Relaxed crystal structures

PtIn2GeS5 (P4/mmm), relaxed in r2SCAN+rVV10:
{"group": "P4/mmm", "cell": {"a": 3.672, "c": 13.42}, "sites": [["Pt", "1a", 0, 0, 0], ["In", "2h", 0.5, 0.5, 0.2159], ["Ge", "1b", 0, 0, 0.5], ["S", "1c", 0.5, 0.5, 0], ["S", "2g", 0, 0, 0.1725], ["S", "2h", 0.5, 0.5, 0.3962]]}

PtIn2GeS5 (Cmcm), relaxed in r2SCAN+rVV10:
{"group": "Cmcm", "cell": {"a": 3.821, "b": 13.354, "c": 14.494}, "sites": [["Pt", "4c", 0, 0.3261, 0.25], ["Ge", "4c", 0, 0.9411, 0.25], ["S", "4c", 0, 0.7079, 0.25], ["In", "8f", 0, 0.6493, 0.4169], ["S", "8f", 0, 0.295, 0.4125], ["S", "8f", 0, 0.0222, 0.39]]}

PtIn2GeS5 (P-1), relaxed in r2SCAN+rVV10:
{"group": "P-1", "cell": {"a": 7.346, "b": 9.888, "c": 10.946, "alpha": 94.56, "beta": 92.15, "gamma": 102.39}, "sites": [["Pt", "2i", 0.1734, 0.7179, 0.8205], ["Pt", "2i", 0.9128, 0.641, 0.0964], ["In", "2i", 0.5519, 0.1679, 0.4538], ["In", "2i", 0.7319, 0.9088, 0.27], ["In", "2i", 0.7792, 0.9573, 0.9019], ["In", "2i", 0.1394, 0.3785, 0.5317], ["Ge", "2i", 0.0892, 0.4575, 0.1151], ["Ge", "2i", 0.4017, 0.5048, 0.2345], ["S", "2i", 0.3097, 0.2108, 0.9481], ["S", "2i", 0.4659, 0.9079, 0.781], ["S", "2i", 0.028, 0.2389, 0.6944], ["S", "2i", 0.6156, 0.6326, 0.6101], ["S", "2i", 0.2519, 0.0064, 0.501], ["S", "2i", 0.8468, 0.3664, 0.3937], ["S", "2i", 0.4311, 0.7214, 0.3166], ["S", "2i", 0.003, 0.1227, 0.24], ["S", "2i", 0.6531, 0.455, 0.1215], ["S", "2i", 0.1897, 0.7838, 0.034]]}

PtIn2GeS5 (C2/m), relaxed in r2SCAN+rVV10:
{"group": "C2/m", "cell": {"a": 16.417, "b": 3.791, "c": 14.978, "beta": 126.16}, "sites": [["Pt", "4i", 0.3236, 0, 0.1304], ["Ge", "4i", 0.939, 0, 0.2086], ["S", "4i", 0.6976, 0, 0.041], ["S", "4i", 0.2952, 0, 0.266], ["In", "4i", 0.6556, 0, 0.1906], ["S", "4i", 0.0245, 0, 0.1301], ["In", "4i", 0.3514, 0, 0.4941], ["S", "4i", 0.7193, 0, 0.3908], ["S", "4i", 0.9807, 0, 0.6017]]}

PtIn2GeS5 (C2/m), relaxed in r2SCAN+rVV10:
{"group": "C2/m", "cell": {"a": 23.145, "b": 3.852, "c": 10.292, "beta": 120.26}, "sites": [["Pt", "4i", 0.27, 0, 0.8775], ["Ge", "4i", 0.8417, 0, 0.9091], ["S", "4i", 0.6964, 0, 0.8654], ["S", "4i", 0.2327, 0, 0.6191], ["S", "4i", 0.8918, 0, 0.7707], ["S", "4i", 0.9387, 0, 0.1377], ["In", "4i", 0.3357, 0, 0.574], ["S", "4i", 0.4352, 0, 0.5302], ["In", "4i", 0.4371, 0, 0.2945]]}

PtIn2GeS5 (P21/m), no spin, relaxed in r2SCAN+rVV10:
{"group": "P2_1/m", "cell": {"a": 11.095, "b": 3.797, "c": 10.376, "beta": 119.78}, "sites": [["Pt", "2e", 0.0398, 0.25, 0.8771], ["Ge", "2e", 0.1893, 0.75, 0.906], ["S", "2e", 0.8838, 0.75, 0.8661], ["S", "2e", 0.9615, 0.25, 0.6207], ["S", "2e", 0.2908, 0.75, 0.7636], ["S", "2e", 0.3894, 0.75, 0.126], ["In", "2e", 0.1735, 0.25, 0.5707], ["S", "2e", 0.3874, 0.25, 0.5319], ["In", "2e", 0.4118, 0.25, 0.3029]]}

PtIn2GeS5 (P-1), relaxed in r2SCAN+rVV10:
{"group": "P-1", "cell": {"a": 11.675, "b": 3.776, "c": 10.202, "alpha": 95.06, "beta": 120.97, "gamma": 81.09}, "sites": [["Pt", "2i", 0.0458, 0.2344, 0.8797], ["Ge", "2i", 0.195, 0.679, 0.918], ["S", "2i", 0.8923, 0.7821, 0.8619], ["S", "2i", 0.9715, 0.3006, 0.6214], ["S", "2i", 0.2946, 0.6162, 0.7743], ["S", "2i", 0.3842, 0.6614, 0.1501], ["In", "2i", 0.1792, 0.137, 0.5744], ["S", "2i", 0.3648, -0.1675, 0.5009], ["In", "2i", 0.3704, 0.2307, 0.317]]}

PtIn2GeS5 (P-1), relaxed in r2SCAN+rVV10:
{"group": "P-1", "cell": {"a": 10.49, "b": 3.772, "c": 19.045, "alpha": 90.22, "beta": 89.18, "gamma": 85.86}, "sites": [["Pt", "2i", 0.6714, 0.6401, 0.8312], ["Ge", "2i", 0.7806, 0.1277, 0.8881], ["S", "2i", 0.5657, 0.1349, 0.766], ["In", "2i", 0.6396, 0.6873, 0.052], ["S", "2i", 0.7891, 0.1475, 0.0074], ["S", "2i", 0.4696, 0.2461, 0.0738], ["In", "2i", 0.048, 0.6041, 0.7878], ["S", "2i", -0.006, 0.1032, 0.8749], ["S", "2i", 0.1343, 0.1071, 0.7022], ["Pt", "2i", 0.3505, 0.1044, 0.7358], ["Ge", "2i", 0.3941, 0.6023, 0.656], ["S", "2i", 0.2878, 0.5716, 0.8216], ["In", "2i", 0.7192, 0.048, 0.6547], ["S", "2i", 0.5857, 0.5664, 0.5974], ["S", "2i", 0.8208, 0.5631, 0.7373], ["In", "2i", 0.1064, 0.1768, 0.5671], ["S", "2i", 0.2737, 0.6273, 0.5578], ["S", "2i", 0.9148, 0.8018, 0.5707]]}

PtIn2GeS5 (P32), relaxed in r2SCAN+rVV10:
{"group": "P3_2", "cell": {"a": 18.637, "c": 3.77}, "sites": [["Pt", "3a", 0.3806, 0.4616, 0.546], ["Pt", "3a", 0.9387, 0.8661, 0.4744], ["Ge", "3a", 0.4779, 0.5217, 0.0579], ["Ge", "3a", 0.8458, 0.7934, 0.9643], ["S", "3a", 0.2703, 0.4029, -0.0095], ["S", "3a", 0.0388, 0.9342, 1.0135], ["In", "3a", 0.5762, 0.4024, 0.5756], ["In", "3a", 0.7386, 0.8971, 0.4078], ["S", "3a", 0.5929, 0.5078, 0.0632], ["S", "3a", 0.7263, 0.7957, 0.9229], ["S", "3a", 0.5413, 0.289, 0.1106], ["S", "3a", 0.7858, 0.0144, 0.8753], ["In", "3a", 0.4821, 0.7112, 0.6064], ["In", "3a", 0.8643, 0.6214, 0.4559], ["S", "3a", 0.5424, 0.6615, 0.0822], ["S", "3a", 0.7901, 0.6539, 0.9699], ["S", "3a", 0.4302, 0.7793, 0.1586], ["S", "3a", 0.9402, 0.5846, 0.9381]]}

PtIn2GeS5 (P-1), relaxed in r2SCAN+rVV10:
{"group": "P-1", "cell": {"a": 11.217, "b": 3.772, "c": 18.067, "alpha": 90.73, "beta": 88.9, "gamma": 82.78}, "sites": [["Pt", "2i", 0.6751, 0.6054, 0.8222], ["Ge", "2i", 0.7753, 0.081, 0.8828], ["S", "2i", 0.5752, 0.1023, 0.7496], ["In", "2i", 0.6297, 0.6733, 0.0506], ["S", "2i", 0.7741, 0.1021, 0.0077], ["S", "2i", 0.4703, 0.2622, 0.0816], ["In", "2i", 0.0391, 0.541, 0.7829], ["S", "2i", -0.02, 0.0374, 0.8737], ["S", "2i", 0.117, 0.058, 0.6907], ["Pt", "2i", 0.9067, 0.8256, 0.4361], ["Ge", "2i", 0.7668, 0.3889, 0.4475], ["S", "2i", 0.0605, 0.2384, 0.4363], ["In", "2i", 0.6552, -0.0281, 0.2721], ["S", "2i", 0.6133, 0.471, 0.3687], ["S", "2i", 0.7262, 0.4876, 0.1776], ["In", "2i", 0.7352, -0.0298, 0.639], ["S", "2i", 0.6558, 0.4626, 0.5543], ["S", "2i", 0.8229, 0.4961, 0.7287]]}
